Relaxed surfaces of NiPt3 (R-3m)

Miller indices refer to the conventional cell with roughly a = 2.7 Å, c = 53.6 Å. A slab's termination, or an adsorbate's site, needn't be the most stable one. Unless it was free, the lattice is the bulk crystal's, which may come from another functional.

A (0001) slab (2 Ni and 6 Pt atoms, net moment 3.2 μB), relaxed in RPBE:
8
Lattice="2.775 0 0 -1.3875 2.4033 0 0 0 29.7527" pbc="T T F"
Pt 0 0 7.121
Ni 0 1.602 9.227
Pt 0 0 11.306
Pt 1.388 0.801 13.689
Pt 0 1.602 16.064
Pt 0 0 18.447
Ni 1.388 0.801 20.525
Pt 0 0 22.632

A (0001) slab with H added as an adsorbate (1 H, 14 Ni and 42 Pt atoms, net moment 22.2 μB), relaxed in RPBE with the first 28 atoms held:
57
Lattice="-1.3875 7.2098 0 -6.9376 2.4033 0 0 0 29.7527" pbc="T T F"
Pt 0 0 5.871
Pt -4.163 2.403 5.871
Pt -1.388 2.403 5.871
Pt -5.55 4.807 5.871
Pt -2.775 4.807 5.871
Pt -6.938 7.21 5.871
Pt -4.163 7.21 5.871
Ni -2.775 1.602 7.977
Ni -6.938 4.005 7.977
Ni -4.163 4.005 7.977
Ni -1.388 4.005 7.977
Ni -5.55 6.409 7.977
Ni -2.775 6.409 7.977
Ni -6.938 8.812 7.977
Pt 0 0 10.056
Pt -4.163 2.403 10.056
Pt -1.388 2.403 10.056
Pt -5.55 4.807 10.056
Pt -2.775 4.807 10.056
Pt -6.938 7.21 10.056
Pt -4.163 7.21 10.056
Pt -1.388 0.801 12.439
Pt -5.55 3.204 12.439
Pt -2.775 3.204 12.439
Pt -6.938 5.608 12.439
Pt -4.163 5.608 12.439
Pt -1.388 5.608 12.439
Pt -5.55 8.011 12.439
Pt -2.775 1.602 14.818
Pt -6.939 4.006 14.814
Pt -4.162 4.004 14.814
Pt -1.386 4.005 14.817
Pt -5.549 6.41 14.814
Pt -2.776 6.407 14.817
Pt -6.938 8.814 14.817
Pt -0.003 0 17.195
Pt -4.16 2.403 17.202
Pt -1.389 2.401 17.202
Pt -5.55 4.807 17.184
Pt -2.774 4.803 17.195
Pt -6.936 7.212 17.195
Pt -4.164 7.212 17.202
Ni -1.389 0.801 19.281
Ni -5.562 3.214 19.263
Ni -2.774 3.204 19.281
Ni -6.923 5.613 19.263
Ni -4.165 5.592 19.263
Ni -1.388 5.608 19.264
Ni -5.55 8.012 19.281
Pt -4.193 2.424 21.42
Pt -1.354 2.419 21.42
Pt -5.55 4.807 21.374
Pt -2.776 4.828 21.378
Pt -6.955 7.198 21.378
Pt -4.166 7.173 21.42
Pt -8.306 9.603 21.378
H -2.775 1.602 22.283

A (0001) slab with H added as an adsorbate (1 H, 14 Ni and 42 Pt atoms, net moment 22.2 μB), relaxed in RPBE with the first 28 atoms held:
57
Lattice="-1.3875 7.2098 0 -6.9376 2.4033 0 0 0 29.7527" pbc="T T F"
Pt 0 0 5.871
Pt -4.163 2.403 5.871
Pt -1.388 2.403 5.871
Pt -5.55 4.807 5.871
Pt -2.775 4.807 5.871
Pt -6.938 7.21 5.871
Pt -4.163 7.21 5.871
Ni -2.775 1.602 7.977
Ni -6.938 4.005 7.977
Ni -4.163 4.005 7.977
Ni -1.388 4.005 7.977
Ni -5.55 6.409 7.977
Ni -2.775 6.409 7.977
Ni -6.938 8.812 7.977
Pt 0 0 10.056
Pt -4.163 2.403 10.056
Pt -1.388 2.403 10.056
Pt -5.55 4.807 10.056
Pt -2.775 4.807 10.056
Pt -6.938 7.21 10.056
Pt -4.163 7.21 10.056
Pt -1.388 0.801 12.439
Pt -5.55 3.204 12.439
Pt -2.775 3.204 12.439
Pt -6.938 5.608 12.439
Pt -4.163 5.608 12.439
Pt -1.388 5.608 12.439
Pt -5.55 8.011 12.439
Pt -2.775 1.602 14.817
Pt -6.938 4.005 14.817
Pt -4.163 4.005 14.812
Pt -1.387 4.004 14.817
Pt -5.549 6.41 14.817
Pt -2.775 6.409 14.817
Pt -6.939 8.812 14.817
Pt -0.001 0.001 17.204
Pt -4.161 2.402 17.193
Pt -1.388 2.402 17.204
Pt -5.552 4.806 17.193
Pt -2.775 4.809 17.193
Pt -6.938 7.21 17.2
Pt -4.161 7.21 17.204
Ni -1.388 0.801 19.289
Ni -5.53 3.201 19.268
Ni -2.782 3.223 19.268
Ni -6.94 5.607 19.27
Ni -4.175 5.592 19.268
Ni -1.387 5.61 19.27
Ni -5.548 8.009 19.27
Pt -4.178 2.41 21.38
Pt -1.388 2.437 21.432
Pt -5.536 4.817 21.38
Pt -2.773 4.789 21.38
Pt -6.938 7.21 21.378
Pt -4.191 7.192 21.432
Pt -8.296 9.597 21.432
H -1.388 0.801 22.303

A (0001) slab with H added as an adsorbate (1 H, 14 Ni and 42 Pt atoms, net moment 22.2 μB), relaxed in RPBE with the first 28 atoms held:
57
Lattice="-1.3875 7.2098 0 -6.9376 2.4033 0 0 0 29.7527" pbc="T T F"
Pt 0 0 5.871
Pt -4.163 2.403 5.871
Pt -1.388 2.403 5.871
Pt -5.55 4.807 5.871
Pt -2.775 4.807 5.871
Pt -6.938 7.21 5.871
Pt -4.163 7.21 5.871
Ni -2.775 1.602 7.977
Ni -6.938 4.005 7.977
Ni -4.163 4.005 7.977
Ni -1.388 4.005 7.977
Ni -5.55 6.409 7.977
Ni -2.775 6.409 7.977
Ni -6.938 8.812 7.977
Pt 0 0 10.056
Pt -4.163 2.403 10.056
Pt -1.388 2.403 10.056
Pt -5.55 4.807 10.056
Pt -2.775 4.807 10.056
Pt -6.938 7.21 10.056
Pt -4.163 7.21 10.056
Pt -1.388 0.801 12.439
Pt -5.55 3.204 12.439
Pt -2.775 3.204 12.439
Pt -6.938 5.608 12.439
Pt -4.163 5.608 12.439
Pt -1.388 5.608 12.439
Pt -5.55 8.011 12.439
Pt -2.775 1.602 14.815
Pt -6.938 4.005 14.819
Pt -4.163 4.005 14.815
Pt -1.387 4.006 14.815
Pt -5.55 6.409 14.812
Pt -2.774 6.408 14.819
Pt -6.938 8.813 14.819
Pt 0 0 17.206
Pt -4.163 2.403 17.197
Pt -1.387 2.404 17.197
Pt -5.554 4.807 17.198
Pt -2.776 4.807 17.197
Pt -6.936 7.213 17.198
Pt -4.161 7.207 17.198
Ni -1.393 0.807 19.286
Ni -5.542 3.206 19.286
Ni -2.775 3.204 19.278
Ni -6.945 5.621 19.277
Ni -4.17 5.595 19.277
Ni -1.39 5.6 19.286
Ni -5.535 8.011 19.277
Pt -4.159 2.404 21.381
Pt -1.39 2.406 21.381
Pt -5.547 4.81 21.38
Pt -2.776 4.803 21.381
Pt -6.936 7.206 21.38
Pt -4.167 7.21 21.38
Pt 0 0 21.498
H 0 0 23.062

A (0001) slab with O added as an adsorbate (14 Ni, 1 O and 42 Pt atoms, net moment 21.3 μB), relaxed in RPBE with the first 28 atoms held:
57
Lattice="-1.3875 7.2098 0 -6.9376 2.4033 0 0 0 29.7527" pbc="T T F"
Pt 0 0 5.871
Pt -4.163 2.403 5.871
Pt -1.388 2.403 5.871
Pt -5.55 4.807 5.871
Pt -2.775 4.807 5.871
Pt -6.938 7.21 5.871
Pt -4.163 7.21 5.871
Ni -2.775 1.602 7.977
Ni -6.938 4.005 7.977
Ni -4.163 4.005 7.977
Ni -1.388 4.005 7.977
Ni -5.55 6.409 7.977
Ni -2.775 6.409 7.977
Ni -6.938 8.812 7.977
Pt 0 0 10.056
Pt -4.163 2.403 10.056
Pt -1.388 2.403 10.056
Pt -5.55 4.807 10.056
Pt -2.775 4.807 10.056
Pt -6.938 7.21 10.056
Pt -4.163 7.21 10.056
Pt -1.388 0.801 12.439
Pt -5.55 3.204 12.439
Pt -2.775 3.204 12.439
Pt -6.938 5.608 12.439
Pt -4.163 5.608 12.439
Pt -1.388 5.608 12.439
Pt -5.55 8.011 12.439
Pt -2.775 1.602 14.814
Pt -6.936 4.006 14.817
Pt -4.163 4.006 14.817
Pt -1.386 4.005 14.813
Pt -5.55 6.407 14.817
Pt -2.776 6.407 14.813
Pt -6.938 8.814 14.813
Pt -6.932 2.407 17.196
Pt -4.16 2.4 17.19
Pt -1.392 2.402 17.19
Pt -5.55 4.807 17.22
Pt -2.781 4.81 17.196
Pt -6.937 7.203 17.196
Pt -4.161 7.214 17.19
Ni -1.388 5.608 19.248
Ni -1.378 0.795 19.277
Ni -5.486 3.152 19.288
Ni -2.775 3.215 19.277
Ni -7.015 5.578 19.288
Ni -4.15 5.689 19.288
Ni -5.56 8.006 19.277
Pt -5.55 4.807 21.327
Pt -2.778 4.829 21.358
Pt -6.956 7.196 21.358
Pt -8.304 9.604 21.358
Pt -4.228 2.43 21.473
Pt -1.332 2.446 21.473
Pt -4.153 7.14 21.473
O -2.775 1.602 22.683

A (0001) slab with O added as an adsorbate (14 Ni, 1 O and 42 Pt atoms, net moment 21.8 μB), relaxed in RPBE with the first 28 atoms held:
57
Lattice="-1.3875 7.2098 0 -6.9376 2.4033 0 0 0 29.7527" pbc="T T F"
Pt 0 0 5.871
Pt -4.163 2.403 5.871
Pt -1.388 2.403 5.871
Pt -5.55 4.807 5.871
Pt -2.775 4.807 5.871
Pt -6.938 7.21 5.871
Pt -4.163 7.21 5.871
Ni -2.775 1.602 7.977
Ni -6.938 4.005 7.977
Ni -4.163 4.005 7.977
Ni -1.388 4.005 7.977
Ni -5.55 6.409 7.977
Ni -2.775 6.409 7.977
Ni -6.938 8.812 7.977
Pt 0 0 10.056
Pt -4.163 2.403 10.056
Pt -1.388 2.403 10.056
Pt -5.55 4.807 10.056
Pt -2.775 4.807 10.056
Pt -6.938 7.21 10.056
Pt -4.163 7.21 10.056
Pt -1.388 0.801 12.439
Pt -5.55 3.204 12.439
Pt -2.775 3.204 12.439
Pt -6.938 5.608 12.439
Pt -4.163 5.608 12.439
Pt -1.388 5.608 12.439
Pt -5.55 8.011 12.439
Pt -2.778 1.603 14.813
Pt -6.936 4.007 14.813
Pt -4.163 4.005 14.821
Pt -1.388 4.006 14.815
Pt -5.551 6.408 14.815
Pt -2.774 6.406 14.813
Pt -6.937 8.812 14.815
Pt -6.936 2.406 17.182
Pt -4.163 2.402 17.212
Pt -1.391 2.403 17.182
Pt -5.551 4.808 17.212
Pt -2.773 4.807 17.212
Pt -6.938 7.21 17.208
Pt -4.161 7.207 17.182
Ni -1.388 0.801 19.27
Ni -5.589 3.183 19.27
Ni -2.737 3.181 19.27
Ni -6.998 5.567 19.27
Ni -4.161 5.652 19.27
Ni -1.393 5.68 19.27
Ni -5.484 7.979 19.27
Pt -4.175 2.407 21.342
Pt -5.541 4.815 21.342
Pt -2.772 4.794 21.342
Pt -6.938 7.21 21.331
Pt -1.401 2.478 21.486
Pt -4.22 7.161 21.486
Pt -8.254 9.587 21.486
O -1.388 0.801 22.689
